Relaxed structures from a DFT study of interstitial H at the (101)[010] symmetric tilt grain boundary in θ-CuAl2

They can include metastable forms and reference structures, such as a clean host or a free molecule. Learned potentials proposed many of the starting structures, and made any amorphous part.

A slab (Al112Cu56H), relaxed in r2SCAN with the first 28 atoms held:
169
Lattice="9.0021 -3.8423 0 6.0014 7.6847 0 0 0 38.04" pbc="T T F"
Cu 5.957 0.001 16.125
Cu 11.958 0.001 16.125
Cu 8.958 3.843 16.125
Cu 14.96 3.843 16.125
Al 8.061 -1.443 16.526
Al 5.061 2.399 16.526
Al 11.062 2.399 16.526
Al 8.061 6.241 16.526
Cu 6.03 -1.553 18.077
Al 4.078 0.04 18.078
Al 10.079 0.041 18.078
Al 1.004 0.894 18.084
Al 7.005 0.895 18.084
Cu 3.03 2.289 18.077
Cu 9.031 2.29 18.077
Al 7.079 3.883 18.078
Al 13.08 3.883 18.078
Al 4.005 4.737 18.084
Al 10.006 4.737 18.084
Cu 6.03 6.132 18.077
Al 8.042 -1.456 19.645
Al 5.041 2.386 19.645
Al 11.043 2.386 19.645
Al 8.042 6.228 19.645
Cu 5.951 -0.002 20.035
Cu 11.953 -0.001 20.035
Cu 8.952 3.841 20.035
Cu 14.954 3.84 20.035
Al 7.315 -2.093 6.5
Al 4.313 1.749 6.5
Al 10.315 1.749 6.5
Al 7.313 5.591 6.501
Cu 5.969 -0.021 6.764
Cu 11.97 -0.021 6.764
Cu 8.97 3.821 6.764
Cu 14.971 3.821 6.764
Al 3.991 -1.563 7.147
Al 9.993 -1.563 7.145
Al 6.991 2.279 7.147
Al 12.993 2.279 7.146
Al 2.009 -0.074 8.306
Al 8.011 -0.074 8.306
Al 5.01 3.768 8.306
Al 11.011 3.768 8.306
Cu 5.996 -1.615 8.655
Cu 2.995 2.227 8.655
Cu 8.997 2.227 8.655
Cu 5.996 6.069 8.656
Al 8.014 -3.14 9.009
Al 5.013 0.702 9.008
Al 11.015 0.703 9.008
Al 8.014 4.544 9.008
Al 3.954 -1.64 10.18
Al 9.956 -1.639 10.181
Al 6.955 2.203 10.18
Al 12.956 2.203 10.181
Cu 2.978 0.695 10.53
Cu 8.98 0.695 10.53
Cu 5.979 4.537 10.53
Cu 11.98 4.537 10.53
Al 6.944 -0.799 10.857
Al 3.943 3.043 10.857
Al 9.945 3.043 10.857
Al 6.943 6.886 10.857
Al 8.026 -3.153 12.046
Al 5.025 0.689 12.046
Al 11.027 0.69 12.046
Al 8.026 4.531 12.046
Cu 2.981 -0.809 12.397
Cu 8.983 -0.809 12.398
Cu 5.983 3.033 12.397
Cu 11.984 3.034 12.398
Al 2.023 1.54 12.722
Al 8.024 1.54 12.721
Al 5.023 5.382 12.721
Al 11.025 5.383 12.721
Al 6.939 -0.812 13.909
Al 3.938 3.03 13.909
Al 9.94 3.03 13.91
Al 6.939 6.873 13.909
Cu 8.982 -2.308 14.271
Cu 5.981 1.535 14.271
Cu 11.983 1.535 14.271
Cu 8.981 5.377 14.271
Al 3.948 0.022 14.591
Al 9.95 0.022 14.592
Al 6.949 3.863 14.592
Al 12.95 3.864 14.593
Al 2.082 1.533 15.72
Al 8.083 1.533 15.72
Al 5.083 5.375 15.72
Al 11.083 5.376 15.72
Al 2.079 1.533 20.45
Al 8.076 1.536 20.451
Al 5.079 5.374 20.453
Al 11.078 5.376 20.451
Al 3.947 0.026 21.583
Al 9.944 0.028 21.569
Al 6.946 3.87 21.584
Al 12.945 3.868 21.575
Cu 8.98 -2.31 21.887
Cu 5.979 1.537 21.895
Cu 11.98 1.53 21.896
Cu 8.979 5.375 21.895
Al 6.939 -0.812 22.249
Al 3.94 3.03 22.25
Al 9.936 3.028 22.25
Al 6.94 6.873 22.248
Al 2.034 1.531 23.433
Al 8.028 1.532 23.444
Al 5.026 5.376 23.446
Al 11.027 5.375 23.435
Cu 2.98 -0.816 23.778
Cu 8.986 -0.81 23.762
Cu 5.981 3.029 23.785
Cu 11.977 3.029 23.773
Al 8.027 -3.164 24.115
Al 5.035 0.68 24.122
Al 11.032 0.684 24.124
Al 8.033 4.526 24.131
Al 6.951 -0.832 25.291
Al 3.945 3.035 25.326
Al 9.943 3.035 25.327
Al 6.947 6.871 25.317
Cu 2.996 0.691 25.647
Cu 11.971 4.533 25.643
Cu 8.992 0.689 25.651
Cu 5.98 4.534 25.654
Al 9.958 -1.67 25.948
Al 3.945 -1.649 25.995
Al 6.942 2.205 25.994
Al 12.943 2.194 25.987
Al 8.024 -3.165 27.142
Al 5.008 0.722 27.191
Al 11.037 0.727 27.185
Al 8.028 4.556 27.188
Cu 5.999 -1.647 27.524
Cu 2.973 2.222 27.525
Cu 8.996 2.213 27.538
Cu 5.985 6.037 27.523
Al 2.004 -0.135 27.849
Al 7.83 0.025 27.764
Al 5.009 3.714 27.885
Al 11.015 3.717 27.881
H 9.016 -0.867 28.444
Al 3.96 -1.614 29.061
Al 6.959 2.245 29.103
Al 12.97 2.223 29.08
Al 10.162 -1.742 29.235
Cu 5.974 -0.088 29.408
Cu 2.958 3.779 29.418
Cu 8.967 3.774 29.405
Cu 5.956 7.605 29.385
Al 6.935 -2.397 29.768
Al 3.965 1.452 29.77
Al 9.961 1.508 29.799
Al 6.951 5.294 29.756
Al 1.962 -0.066 30.937
Al 4.963 3.826 30.923
Al 10.968 3.832 30.947
Al 7.904 0.019 31.04
Cu 8.976 -2.308 31.313
Cu 5.953 1.529 31.334
Cu 12.003 1.535 31.332
Cu 8.984 5.355 31.311
Al 4.679 -0.589 31.564
Al 10.56 -0.449 31.621
Al 7.647 3.286 31.58
Al 13.662 3.3 31.574
